Relaxed structures: amorphous Ge22As6Te49Se23

A learned potential made each cell by melting and quenching, and DFT then relaxed it at 0 K.

A cell of the glass, with its volume free (6 As, 22 Ge, 23 Se and 49 Te atoms), relaxed in r2SCAN+rVV10:
100
Lattice="14.8909 0 0 0 14.8909 0 0 0 14.8909" pbc="T T T"
Te 6.528 12.108 0.051
Se 5.825 8.543 0.228
Te 2.083 3.316 0.415
Ge 12.34 4.608 0.702
Se 12.182 1.007 0.75
Te 11.649 7.162 0.783
Se 2.368 6.862 1.184
Ge 2.385 9.36 1.249
Te 5.059 0.127 1.344
Ge 14.233 14.87 1.319
Te 8.479 2.401 1.501
Te 4.248 2.676 2.079
Se 13.227 12.824 2.086
Te 9.332 6.451 2.347
Se 2.288 12.61 2.361
Ge 0.656 3.188 2.567
Ge 5.966 8.405 2.594
Te 0.113 9.198 2.679
Se 13.439 4.304 2.826
Te 7.997 10.029 2.834
Te 9.261 13.556 2.986
Ge 0.178 11.719 3.102
Se 0.518 0.866 3.203
Se 3.817 9.183 3.516
Te 6.231 5.986 3.605
Te 9.757 2.765 3.934
Te 11.14 0.35 4.087
Ge 3.528 11.548 4.079
Te 11.606 9.438 4.162
Se 5.491 12.83 4.213
Te 2.326 4.28 4.305
Ge 10.051 7.317 4.729
As 6.836 10.954 4.983
Te 6.067 2.639 5.119
Te 0.631 6.344 5.335
Ge 8.789 12.433 5.282
Te 14.861 12.552 5.568
Se 11.44 5.634 5.697
Te 13.87 2.034 5.849
Se 2.774 0.646 5.904
Te 4.834 6.605 6.03
Te 2.13 11.029 6.247
Te 10.779 10.994 6.288
As 3.845 2.746 6.532
Te 13.701 8.715 6.695
Te 8.568 8.174 6.76
Se 8.128 14.169 6.791
As 0.812 0.725 7.326
Te 7.915 3.698 7.286
Ge 7.02 6.136 7.501
As 11.82 6.975 7.641
Te 2.074 6.467 7.708
Te 12.166 2.903 7.902
Te 5.741 10.04 8.044
Te 12.179 13.847 7.967
As 4.577 13.752 8.637
Ge 9.655 13.776 8.56
Te 5.216 1.539 8.699
Se 1.28 2.662 8.736
Te 13.503 5.306 8.846
Te 0.107 8.111 9.157
Se 9.706 4.672 9.285
Se 9.437 11.562 9.465
Te 3.56 10.765 9.579
Te 4.398 5.13 9.693
Ge 12.018 0.861 9.831
Ge 7.108 11.387 9.848
Te 14.657 12.194 9.807
As 6.495 6.673 9.93
Ge 2.946 1.527 9.985
Te 12.71 10.191 9.997
Se 2.616 14.071 10.036
Se 9.572 0.691 10.055
Se 6.252 13.547 10.368
Te 10.136 8.152 10.761
Ge 8.12 5.024 11.003
Se 7.099 2.866 11.409
Ge 11.601 5.941 11.566
Se 6.947 9.905 11.721
Te 13.934 0.292 11.893
Ge 4.949 3.843 11.866
Te 1.087 10.95 11.924
Ge 4.615 10.22 11.961
Se 3.113 2.366 12.2
Te 3.287 7.987 12.217
Ge 12.739 9.769 12.656
Se 10.495 2.293 12.82
Te 13.571 7.319 12.921
Te 10.167 9.818 13.016
Te 9.328 5.918 13.316
Ge 12.724 1.896 13.509
Te 4.105 12.151 13.634
Te 8.186 13.855 13.622
Se 13.858 4 13.826
Te 14.189 11.578 13.9
Te 6.483 1.13 14.032
Te 5.638 5.008 14.03
Te 0.929 14.607 14.204
Ge 4.077 7.032 14.487
Ge 10.072 3.706 14.731

A cell of the glass, with its volume free (6 As, 22 Ge, 23 Se and 49 Te atoms), relaxed in r2SCAN+rVV10:
100
Lattice="14.9178 0 0 0 14.9178 0 0 0 14.9178" pbc="T T T"
Te 14.603 10.498 0.347
Te 11.827 7.904 0.443
Te 6.518 11.578 0.35
Se 9.108 0.211 0.466
Ge 3.907 12.658 0.621
Te 12.825 5.384 0.682
Te 4.468 4.388 0.78
Te 10.653 11.464 0.75
Te 5.264 0.054 1.315
Te 1.792 3.995 1.278
Te 10.389 4.235 1.456
Te 1.943 9.591 1.592
Te 1.12 14.512 1.688
Ge 9.827 13.553 2.064
Te 9.012 9.673 2.18
Te 7.832 2.33 2.741
As 10.953 8.03 2.915
Te 13.965 2.601 3.231
Se 11.511 14.844 3.223
Te 4.09 12.241 3.385
Te 14.617 12.899 3.43
Se 0.515 6.629 3.47
Se 8.048 12.967 3.536
Se 4.024 7.487 3.715
Te 12.906 9.562 3.704
Ge 1.659 11.194 3.66
Te 7.533 6.243 3.903
As 3.497 14.762 4.136
Ge 7.773 0.271 4.375
Te 11.596 3.26 4.469
Se 4.247 3.412 4.453
Ge 6.625 3.884 4.495
Ge 2.028 7.642 4.983
Ge 5.822 7.77 5.29
Te 6.869 10.102 5.293
Te 0.722 2.803 5.39
Ge 0.022 5.314 5.408
Ge 11.113 14.406 5.537
Se 5.643 14.836 5.565
Te 12.373 5.67 5.808
Te 1.496 10.001 5.926
Se 11.436 12.076 5.875
Te 9.687 8.956 6.145
Te 2.08 14.351 6.185
Se 9.121 0.532 6.302
Ge 4.932 2.195 6.385
Te 12.696 8.87 6.371
Se 13.006 0.499 6.649
Se 6.958 3.317 6.823
Se 1.641 6.297 6.905
Te 8.946 6.492 7.073
Te 4.88 7.261 7.703
Te 5.341 11.561 7.748
Ge 11.706 12.208 8.245
Te 3.313 1.471 8.268
Se 10.569 3.002 8.443
Ge 11.933 1.061 8.674
Te 14.293 12.024 8.836
Te 6.182 9.257 9.047
Se 13.981 7.915 9.347
Te 10.185 10.406 9.309
Se 10.621 14.099 9.288
Se 7.595 0.875 9.61
Te 3.638 12.73 9.685
Te 9.058 6.955 9.876
Te 0.956 4.399 10.112
Se 13.764 1.512 10.157
Ge 9.08 2.66 10.279
Se 4.344 2.837 10.307
Te 7.487 4.8 10.403
Te 3.118 6.092 10.541
Ge 14.412 9.961 10.472
Ge 14.22 6.202 11.014
Ge 5.739 1.106 11.117
Se 1.731 10.041 11.313
Te 7.366 12.696 11.317
Te 11.906 5.196 11.418
As 10.484 11.535 11.637
As 4.964 13.702 11.719
Ge 13.236 13.269 11.768
Ge 12.67 2.758 11.935
Ge 2.09 7.845 12.186
Te 0.953 13.484 12.303
Te 10.347 1.671 12.394
Te 12.781 10.48 12.514
Se 5.599 6.503 12.749
Te 9.088 9.503 12.732
As 6.682 10.583 12.721
Se 6.599 2.143 13.117
Se 0.099 6.959 13.13
Se 2.685 1.337 13.56
As 1.486 3.505 13.629
Te 3.967 8.122 13.98
Te 14.114 2.221 14.069
Te 8.882 4.75 14.053
Ge 7.055 14.149 14.308
Te 12.473 13.922 14.419
Te 7.477 7.163 14.47
Ge 4.689 2.043 14.594
Ge 0.013 13.073 14.653

A cell of the glass, with its volume free (6 As, 22 Ge, 23 Se and 49 Te atoms), relaxed in r2SCAN+rVV10:
100
Lattice="14.8364 0 0 0 14.8364 0 0 0 14.8364" pbc="T T T"
Te 14.658 8.286 0.043
Se 12.488 1.181 0.101
Te 10.616 12.982 0.128
Se 6.868 11.312 0.229
Ge 9.196 10.802 0.446
Se 1.478 1.89 0.475
Te 10.835 6.563 0.685
Ge 14.138 2.69 1.034
Te 4.363 14.087 1.317
Te 6.886 2.97 1.359
As 13.255 6.381 1.537
Te 6.298 7.002 1.502
Se 0.596 13.773 1.625
Ge 14.349 11.648 1.861
Ge 6.662 13.05 1.853
Te 9.008 14.387 1.966
Te 2.913 3.316 2.079
Te 3.697 7.833 2.174
Te 10.487 3.068 2.65
Te 0.968 9.638 2.654
Te 9.437 9.922 2.902
Ge 7.073 8.826 3.231
Se 12.504 12.048 3.359
Te 10.108 5.702 3.469
Te 13.485 2.571 3.576
Te 4.978 10.303 3.676
Ge 7.163 5.304 3.832
Te 1.559 14.287 4.047
Se 0.847 5.999 4.203
Te 6.836 1.28 4.323
Ge 9.575 12.829 4.313
Te 1.463 2.236 4.353
Se 12.64 8.405 4.447
Te 6.624 12.514 4.429
Se 4.557 4.638 4.54
Ge 3.177 6.548 4.52
Ge 9.267 2.177 4.878
Ge 13.245 10.622 5.109
Se 7.476 7.495 5.163
Se 0.802 10.909 5.33
Te 10.551 0.178 5.796
Ge 14.222 7.151 5.752
Te 9.024 4.448 6.088
Se 3.567 7.717 6.497
Te 3.878 14.463 6.522
Ge 6.279 0.665 6.846
Ge 5.521 6.269 6.908
Te 9.516 10.554 6.905
Se 12.983 5.528 7
Te 0.408 12.739 7.242
Te 12.097 11.555 7.26
Te 9.855 7.838 7.418
Se 0.158 8.423 7.589
As 1.212 1.559 7.67
Se 4.396 11.214 7.79
Te 7.681 13.678 8.073
Te 13.61 0.679 8.26
Te 6.668 2.799 8.322
Te 4.249 4.107 8.336
Se 0.929 3.686 8.822
Ge 13.471 7.025 8.81
Se 6.163 7.887 9.015
Te 3.151 0.182 9.176
Ge 5.338 12.964 9.308
Te 11.398 3.878 9.612
Ge 4.775 9.805 9.614
Te 11.313 8.19 9.707
Ge 13.777 2.788 9.761
Te 0.539 11.603 9.79
Se 2.77 8.882 10.53
Se 11.899 11.484 10.774
As 14.753 13.889 10.929
Te 7.929 5.203 11.016
Te 14.762 6.292 10.969
Ge 5.741 6.541 10.978
Se 6.013 11.246 11.031
Te 3.583 5.032 11.071
Te 11.003 0.315 11.201
As 6.132 1.211 11.309
Te 9.419 11.097 11.348
Se 14.487 2.284 11.978
As 12.589 13.299 12.185
Te 3.666 1.053 12.341
Te 11.065 4.33 12.34
As 3.19 12.088 12.45
Te 12.953 7.741 12.522
Ge 6.927 3.286 12.562
Ge 12.248 2.01 12.724
Se 5.877 8.112 12.749
Ge 3.531 8.516 12.752
Te 7.14 14.192 12.903
Te 9.662 9.149 13.312
Te 1.144 13.549 13.278
Te 2.419 6.363 13.621
Ge 4.652 13.8 13.565
Te 8.921 2.941 14.232
Se 3.083 10.391 14.172
Te 5.138 4.152 14.342
Te 13.349 10.781 14.429
Se 14.146 4.793 14.77

A cell of the glass, with its volume free (6 As, 22 Ge, 23 Se and 49 Te atoms), relaxed in r2SCAN+rVV10:
100
Lattice="14.8919 0 0 0 14.8919 0 0 0 14.8919" pbc="T T T"
Te 11.127 0.874 0.001
Se 3.956 0.85 0.138
Te 7.35 14.081 0.937
Te 13.655 0.25 1.05
Ge 4.599 13.5 1.055
Te 8.531 9.422 1.238
Ge 8.429 1.701 1.327
Se 4.505 10.006 1.706
Te 14.58 10.238 1.666
Te 11.126 4.291 1.757
Se 14.822 5.739 1.882
Te 6.354 3.464 1.969
Te 3.773 5.916 2.04
As 1.63 7.472 2.003
Ge 7.712 6.564 2.141
Te 12.526 8.508 2.46
Te 10.802 12.539 2.654
Te 1.274 13.724 2.68
Ge 6.552 9.835 2.937
Ge 10.433 9.999 3.002
Ge 8.391 13.425 3.259
Te 10.122 6.219 3.489
Se 3.134 1.742 3.551
Te 1.354 10.938 3.848
Te 4.218 14.124 3.898
Ge 5.356 2.631 4.226
As 11.673 0.337 4.281
Te 6.523 7.722 4.383
Te 9.067 0.77 4.509
Te 1.813 8.113 4.61
Te 6.631 11.951 4.6
Se 12.374 2.524 5.061
Te 0.261 14.634 5.131
Se 9.595 9.413 5.152
Se 6.093 0.628 5.285
Te 0.513 4.074 5.484
Ge 1.745 1.83 5.581
Te 8.445 4.609 5.621
Te 14.233 7.522 5.708
Te 5.162 4.55 5.922
Se 13.028 11.771 5.879
Ge 10.752 3.662 6.425
Ge 11.847 13.822 6.366
Ge 10.945 10.833 6.515
Te 3.708 10.967 6.499
As 2.375 5.488 6.902
Se 9.765 12.807 7.099
Se 12.171 5.349 7.361
Te 3.169 1.443 7.71
Te 7.195 3.172 7.756
As 0.358 6.621 7.984
Se 4.517 7.119 7.951
Se 11.585 9.204 8.148
Te 7.532 9.757 8.096
Se 12.692 0.052 8.329
Ge 3.337 9.172 8.295
Te 9.819 2.044 8.372
As 0.122 14.305 8.399
Te 5.576 13.409 8.595
Ge 2.502 3.77 8.728
Se 1.153 8.576 9.106
Se 0.18 12.074 9.228
Ge 11.144 5.579 9.496
Ge 9.575 8.914 9.469
Se 9.004 6.588 9.605
Ge 6.084 11.127 9.781
Te 0.225 3.484 9.952
Te 7.421 14.811 10.076
Te 12.544 11.498 10.222
Ge 0.525 0.942 10.352
Te 4.52 3.862 10.371
Se 4.051 10.046 10.408
Se 12.822 6.941 10.465
Te 11.058 3.226 10.594
Te 5.016 6.585 10.57
Te 2.768 14.851 11.242
Te 10.28 10.128 11.684
Te 7.3 11.584 12.106
Te 13.602 0.52 12.161
Te 14.268 11.825 12.331
Te 5.981 0.783 12.369
Ge 12.479 6.655 12.788
Te 6.843 8.702 12.983
Te 4.673 12.172 13.196
Te 10.552 13.546 13.205
Se 1.999 4.905 13.314
Te 8.282 1.969 13.375
Te 5.954 5.845 13.423
Se 13.181 4.474 13.468
Se 10.335 7.241 13.633
Se 14.303 7.952 13.585
Se 2.822 8.482 13.702
Ge 2.119 14.862 13.779
As 0.169 1.5 14.066
Ge 4.764 9.75 14.225
Te 12.244 11.722 14.338
Ge 0.064 5.786 14.378
Ge 3.609 6.314 14.381
Te 9.577 4.925 14.472
Te 1.763 12.408 14.6

A cell of the glass, with its volume free (6 As, 22 Ge, 23 Se and 49 Te atoms), relaxed in r2SCAN+rVV10:
100
Lattice="14.9382 0 0 0 14.9382 0 0 0 14.9382" pbc="T T T"
Ge 9.256 12.347 0.204
Se 7.988 10.305 0.311
Te 5.524 1.897 0.593
Te 2.35 7.552 0.724
Se 10.222 3.542 0.771
As 11.628 5.507 0.839
Se 7.617 6.453 0.848
Se 0.052 13.201 0.795
Te 2.16 2.826 1.019
Ge 1.27 9.922 1.043
Se 8.007 13.984 1.433
Ge 0.211 4.533 1.486
Te 11.414 12.058 1.668
Ge 11.935 2.243 1.803
Te 10.293 8.269 2.497
Te 13.891 7.776 2.708
As 8.451 10.141 2.696
As 1.202 6.391 2.783
Ge 6.744 6.437 3.027
Se 4.819 5.037 3.111
Se 11.166 0.546 3.174
Te 13.519 3.665 3.328
Te 6.263 8.972 3.648
Te 0.973 10.588 3.667
Te 6.682 1.764 3.882
Te 2.577 1.451 4.214
Se 8.286 5.404 4.531
Te 2.114 12.996 4.536
Te 5.096 13.043 4.455
Se 2.99 7.928 4.748
Se 9.015 13.438 4.747
Ge 9.71 7.28 4.837
Te 14.194 14.508 5.021
Ge 3.923 5.819 5.191
Te 13.237 8.704 5.246
Te 10.653 2.299 5.263
Ge 8.543 0.806 5.357
Te 1.982 3.905 5.504
Ge 4.919 0.704 5.644
Se 12.839 12.454 5.736
Te 8.49 9.262 6.102
Te 11.796 6.551 6.224
Se 5.918 11.872 6.662
Ge 8.126 12.876 6.882
Te 4.35 9.008 6.991
As 11.382 13.803 7.145
Se 0.988 6.615 7.158
Se 13.968 2.901 7.291
Ge 14.603 0.581 7.489
Te 9.527 3.961 7.538
Te 5.203 5.984 7.474
Te 5.496 3.193 7.695
Te 10.794 9.766 7.712
Te 7.757 0.354 7.824
Ge 2.917 2.899 7.834
Te 2.223 0.395 8.121
Ge 2.117 8.433 8.272
Se 0.812 10.443 8.366
As 9.949 12.14 8.433
Te 13.131 14.146 9.125
Te 6.24 9.61 9.205
Ge 0.763 5.776 9.382
Te 10.63 2.393 9.537
Ge 13.112 3.252 9.514
Se 1.985 3.76 9.849
Te 3.987 12.983 9.872
Te 13.906 9.799 10.007
Te 13.199 5.796 10.173
Te 8.658 6.954 10.26
Se 2.096 7.492 10.495
Te 4.494 10.532 11.119
Se 5.092 1.421 11.218
Te 4.632 5.958 11.171
Se 8.997 14.011 11.274
Te 14.472 2.08 11.399
Te 10.333 5.108 11.738
Te 10.676 10.16 11.945
Se 0.639 12.468 11.917
Ge 4.306 14.309 12.045
As 0.635 10.106 12.084
Te 8.152 8.784 12.212
Te 6.712 4.508 12.485
Te 11.978 2.134 12.672
Se 12.369 13.268 12.73
Ge 10.105 12.518 12.78
Te 8.846 0.976 12.955
Te 5.021 7.897 13.09
Ge 4.849 2.791 13.173
Se 2.5 0.146 13.433
Se 5.822 13.091 13.439
Te 2.568 4.064 13.457
Te 10.528 6.941 13.865
Ge 1.672 12.962 13.99
Te 13.941 9.668 14.226
Te 13.801 5.255 14.326
Ge 6.942 14.924 14.481
Ge 5.535 5.7 14.749
Ge 13.112 12.157 14.681
Te 13.292 1.101 14.872
Te 3.307 11.173 14.851

A cell of the glass, with its volume free (6 As, 22 Ge, 23 Se and 49 Te atoms), relaxed in r2SCAN+rVV10:
100
Lattice="14.9405 0 0 0 14.9405 0 0 0 14.9405" pbc="T T T"
Te 2.654 12.757 0.322
Te 8.761 2.63 0.509
Te 6.018 7.456 0.716
Se 10.175 9.573 0.683
Te 13.888 8.706 0.755
Te 6.729 11.169 1.345
Te 4.303 1.811 1.479
Ge 13.227 1.906 1.537
Te 4.759 4.724 1.531
As 10.217 4.613 1.579
Te 7.39 13.795 1.73
Te 10.988 13.806 1.72
Se 0.586 5.402 1.869
Te 13.727 14.288 1.923
Te 4.028 10.977 1.956
Ge 11.825 9.037 2.338
Te 0.549 2.902 2.458
Se 0.147 11.175 2.878
Ge 2.687 5.636 3.01
Te 2.562 14.646 3.066
As 11.519 2.575 3.237
Se 11.643 6.808 3.158
Te 8.309 5.041 3.4
Se 2.726 7.956 3.577
Se 8.432 8.918 3.551
Te 10.458 0.278 4.038
Se 11.44 10.429 4.271
Ge 1.184 12.827 4.32
Ge 9.623 7.056 4.44
Ge 13.603 11.195 4.721
Te 13.482 3.092 4.891
Se 8.66 12.389 5.135
Te 4.97 13.872 5.112
Se 2.388 4.753 5.22
Te 13.776 13.888 5.238
Se 5.688 2.625 5.521
Ge 7.829 10.169 5.489
Se 5.942 6.313 5.588
Te 5.275 10.155 5.554
Te 1.644 1.374 5.701
Ge 1.883 7.055 5.65
Te 14.232 7.421 5.743
As 9.187 3.02 6.021
Se 1.961 11.344 6.064
Ge 4.125 1.031 6.398
Ge 7.129 13.466 6.628
Te 10.347 7.227 6.924
As 14.767 10.629 6.887
Te 11.523 3.402 7.017
Ge 5.965 4.431 7.069
Ge 5.31 8.068 7.107
Te 8.127 0.794 7.539
Ge 8.768 9.178 7.562
Se 8.269 4.301 7.797
Te 2.821 7.932 7.921
Te 13.854 12.907 7.928
Te 0.809 2.597 8.132
Se 10.541 10.676 8.212
Te 14.264 7.783 8.511
Se 7.036 12.284 8.747
Te 1.85 14.125 8.89
Te 4.281 0.638 8.997
Te 3.262 11.695 9.049
Te 10.446 14.926 9.097
Te 6.862 8.429 9.233
Te 4.704 4.669 9.294
Ge 9.326 12.364 9.358
Te 12.874 5.723 9.608
Ge 2.853 2.802 9.849
Se 13.251 10.726 10.65
Te 10.707 7.258 10.855
Te 7.166 1.301 10.986
Se 12.711 14.514 11.046
Te 10.636 3.316 11.441
Te 4.599 11.947 11.42
As 9.673 0.833 11.618
Ge 12.097 12.427 11.848
Te 0.759 4.112 11.874
Te 4.304 7.505 11.898
Ge 12.462 8.87 11.944
Te 9.521 11.979 11.909
Se 6.992 4.786 12.362
Te 14.827 7.867 12.397
Te 8.333 8.847 12.4
Ge 14.139 1.741 12.618
Se 4.023 0.672 12.656
Te 2.352 11.251 12.887
Ge 6.622 7.035 13.078
As 6.127 1.542 13.432
Ge 9.066 4.237 13.404
Te 13.81 5.487 13.439
Te 2.894 4.507 13.643
Te 7.435 14.264 13.927
Se 0.838 0.667 14.138
Se 12.726 12.16 14.123
Ge 12.084 9.842 14.206
Ge 2.822 1.974 14.252
Te 3.906 9.013 14.314
Se 12.48 2.598 14.355
Se 9.917 6.122 14.569
